Relaxed surfaces of TiPd3 (Pm-3m)

Miller indices refer to the conventional cell with roughly a = 3.9 Å. A slab's termination, or an adsorbate's site, needn't be the most stable one. Unless it was free, the lattice is the bulk crystal's, which may come from another functional.

A (111) slab (21 Pd and 7 Ti atoms), relaxed in r2SCAN:
28
Lattice="5.5054 0 0 2.7527 4.7678 0 0 0 28.1855" pbc="T T F"
Pd 4.147 2.394 7.336
Pd 6.864 2.394 7.336
Pd 5.505 4.747 7.336
Ti 0 0 7.532
Ti 5.505 3.179 9.388
Pd 1.38 0.797 9.617
Pd 4.125 0.797 9.617
Pd 2.753 3.174 9.617
Ti 2.753 1.589 11.867
Pd 5.505 1.589 11.853
Pd 4.129 3.973 11.853
Pd 6.882 3.973 11.853
Ti 0 0 14.093
Pd 2.753 0 14.093
Pd 1.376 2.384 14.093
Pd 4.129 2.384 14.093
Pd 1.376 0.795 16.332
Pd 4.129 0.795 16.332
Pd 2.753 3.179 16.332
Ti 5.505 3.179 16.318
Pd 5.505 1.594 18.568
Pd 4.133 3.971 18.568
Pd 6.878 3.971 18.568
Ti 2.753 1.589 18.798
Ti 0 0 20.653
Pd 2.753 0.021 20.849
Pd 1.394 2.374 20.849
Pd 4.111 2.374 20.849

A (221) slab (48 Pd and 16 Ti atoms), relaxed in r2SCAN:
64
Lattice="5.5054 0 0 0 16.5162 0 0 0 25.0811" pbc="T T F"
Pd 1.419 1.34 7.483
Pd 4.086 1.34 7.483
Pd 2.753 7.245 8.016
Pd 0 15.568 8.038
Ti 0 7.156 8.222
Ti 2.753 15.687 8.246
Pd 1.396 4.975 8.586
Pd 4.11 4.975 8.586
Pd 1.355 13.325 8.664
Pd 4.15 13.325 8.664
Ti 2.753 2.674 9.305
Pd 2.753 11.018 9.318
Pd 0 2.732 9.365
Ti 0 11.104 9.46
Pd 1.352 8.759 9.778
Pd 4.153 8.759 9.778
Pd 1.362 0.439 10.042
Pd 4.144 0.439 10.042
Ti 2.753 6.381 10.389
Pd 0 6.416 10.544
Ti 0 14.619 10.463
Pd 2.753 14.681 10.673
Pd 1.38 4.137 11.249
Pd 4.125 4.137 11.249
Pd 1.378 12.405 11.273
Pd 4.128 12.405 11.273
Ti 2.753 10.05 11.74
Pd 0 10.075 11.832
Pd 2.753 1.835 11.919
Ti 0 1.9 11.879
Pd 1.382 7.796 12.455
Pd 4.123 7.796 12.455
Pd 1.382 16.061 12.626
Pd 4.123 16.061 12.626
Ti 0 5.44 13.203
Pd 2.753 5.505 13.162
Pd 0 13.782 13.249
Ti 2.753 13.807 13.341
Pd 1.38 3.203 13.832
Pd 4.125 3.203 13.832
Pd 1.378 11.452 13.808
Pd 4.128 11.452 13.808
Pd 2.753 9.176 14.408
Pd 0 0.925 14.537
Ti 0 9.238 14.618
Ti 2.753 0.959 14.692
Pd 1.362 6.902 15.039
Pd 4.144 6.902 15.039
Pd 1.352 15.098 15.303
Pd 4.153 15.098 15.303
Ti 0 12.753 15.621
Pd 0 4.608 15.716
Ti 2.753 4.667 15.776
Pd 2.753 12.839 15.764
Pd 1.355 10.531 16.417
Pd 4.15 10.531 16.417
Pd 1.396 2.366 16.495
Pd 4.11 2.366 16.495
Ti 2.753 8.17 16.835
Ti 0 0.185 16.86
Pd 0 8.289 17.043
Pd 2.753 0.096 17.065
Pd 1.419 6.001 17.598
Pd 4.086 6.001 17.598

A (211) slab (42 Pd and 14 Ti atoms), relaxed in r2SCAN:
56
Lattice="5.5054 0 0 0 13.4855 0 0 0 25.8249" pbc="T T F"
Pd 1.377 0.113 7.455
Pd 4.128 0.113 7.455
Pd 2.753 2.32 8.15
Pd 2.753 8.792 8.24
Ti 0 2.101 8.307
Ti 0 9.094 8.388
Pd 1.365 11.188 8.902
Pd 4.141 11.188 8.902
Pd 1.349 4.564 8.973
Pd 4.156 4.564 8.973
Pd 0 6.865 9.513
Ti 2.753 0.115 9.632
Ti 2.753 6.713 9.753
Pd 0 13.414 9.79
Pd 1.371 2.25 10.546
Pd 4.135 2.25 10.546
Pd 1.381 8.998 10.569
Pd 4.125 8.998 10.569
Ti 0 4.526 11.21
Ti 0 11.232 11.235
Pd 2.753 4.478 11.336
Pd 2.753 11.246 11.351
Pd 1.37 6.726 12.073
Pd 4.136 6.726 12.073
Pd 1.375 13.482 12.138
Pd 4.13 13.482 12.138
Pd 0 2.248 12.912
Ti 2.753 2.248 12.912
Pd 0 8.99 12.912
Ti 2.753 8.99 12.912
Pd 1.375 4.499 13.686
Pd 4.13 4.499 13.686
Pd 1.37 11.254 13.752
Pd 4.136 11.254 13.752
Pd 2.753 0.017 14.489
Pd 2.753 6.735 14.474
Ti 0 6.749 14.59
Ti 0 13.454 14.615
Pd 1.371 2.245 15.279
Pd 4.135 2.245 15.279
Pd 1.381 8.983 15.256
Pd 4.125 8.983 15.256
Pd 0 4.567 16.035
Ti 2.753 11.268 16.072
Ti 2.753 4.38 16.193
Pd 0 11.116 16.312
Pd 1.365 6.792 16.923
Pd 4.141 6.792 16.923
Pd 1.349 13.416 16.852
Pd 4.156 13.416 16.852
Ti 0 8.887 17.437
Ti 0 2.394 17.518
Pd 2.753 9.189 17.585
Pd 2.753 2.175 17.675
Pd 1.377 4.383 18.37
Pd 4.128 4.383 18.37

A (110) slab (36 Pd and 12 Ti atoms), relaxed in r2SCAN:
48
Lattice="5.5054 0 0 0 7.7858 0 0 0 31.2162" pbc="T T F"
Pd 1.331 5.839 7.461
Pd 4.175 5.839 7.461
Pd 2.753 0.026 8.778
Pd 2.753 3.867 8.778
Ti 0 4.074 8.835
Ti 0 7.605 8.835
Pd 1.351 1.946 10.015
Pd 4.155 1.946 10.015
Pd 1.391 5.839 10.174
Pd 4.114 5.839 10.174
Ti 2.753 0.088 11.406
Ti 2.753 3.805 11.406
Pd 0 0.02 11.49
Pd 0 3.873 11.49
Pd 1.379 1.946 12.851
Pd 4.126 1.946 12.851
Pd 1.376 5.839 12.876
Pd 4.13 5.839 12.876
Pd 2.753 0.001 14.234
Ti 0 3.92 14.237
Pd 2.753 3.892 14.234
Ti 0 7.758 14.237
Pd 1.372 1.946 15.599
Pd 4.133 1.946 15.599
Pd 1.38 5.839 15.617
Pd 4.125 5.839 15.617
Ti 2.753 0.027 16.979
Pd 0 3.894 16.982
Ti 2.753 3.865 16.979
Pd 0 7.785 16.982
Pd 1.377 1.946 18.34
Pd 4.129 1.946 18.34
Pd 1.373 5.839 18.365
Pd 4.132 5.839 18.365
Pd 2.753 3.913 19.726
Pd 2.753 7.766 19.726
Ti 0 3.981 19.81
Ti 0 7.698 19.81
Pd 1.362 1.946 21.043
Pd 4.144 1.946 21.043
Pd 1.402 5.839 21.201
Pd 4.103 5.839 21.201
Ti 2.753 0.181 22.382
Ti 2.753 3.712 22.382
Pd 0 3.919 22.439
Pd 0 7.76 22.439
Pd 1.422 1.946 23.755
Pd 4.083 1.946 23.755

A (111) slab with H added as an adsorbate (1 H, 12 Pd and 4 Ti atoms), relaxed in RPBE with the first 8 atoms held:
17
Lattice="5.5956 0 0 2.7978 4.846 0 0 0 21.5532" pbc="T T F"
Pd 4.214 2.433 6.061
Pd 6.977 2.433 6.061
Pd 5.596 4.826 6.061
Ti 0 0 6.334
Ti 5.596 3.231 8.14
Pd 1.405 0.811 8.393
Pd 4.191 0.811 8.393
Pd 2.798 3.224 8.393
Pd 5.597 1.622 10.673
Pd 4.203 4.036 10.673
Pd 6.99 4.036 10.674
Ti 2.799 1.616 10.842
Ti 0.002 0.001 12.692
Pd 2.798 0.02 13.002
Pd 1.417 2.413 13.002
Pd 4.18 2.413 13.001
H 2.801 1.617 13.955

A (111) slab with H added as an adsorbate (1 H, 12 Pd and 4 Ti atoms), relaxed in RPBE with the first 8 atoms held:
17
Lattice="5.5956 0 0 2.7978 4.846 0 0 0 21.5532" pbc="T T F"
Pd 4.214 2.433 6.061
Pd 6.977 2.433 6.061
Pd 5.596 4.826 6.061
Ti 0 0 6.334
Ti 5.596 3.231 8.14
Pd 1.405 0.811 8.393
Pd 4.191 0.811 8.393
Pd 2.798 3.224 8.393
Pd 5.572 1.631 10.655
Pd 4.18 4.048 10.692
Pd 6.969 4.052 10.655
Ti 2.76 1.637 10.847
Ti 5.552 0.025 12.718
Pd 6.979 2.432 12.947
Pd 2.753 0.03 12.991
Pd 4.149 2.446 12.991
H 3.918 0.968 13.968
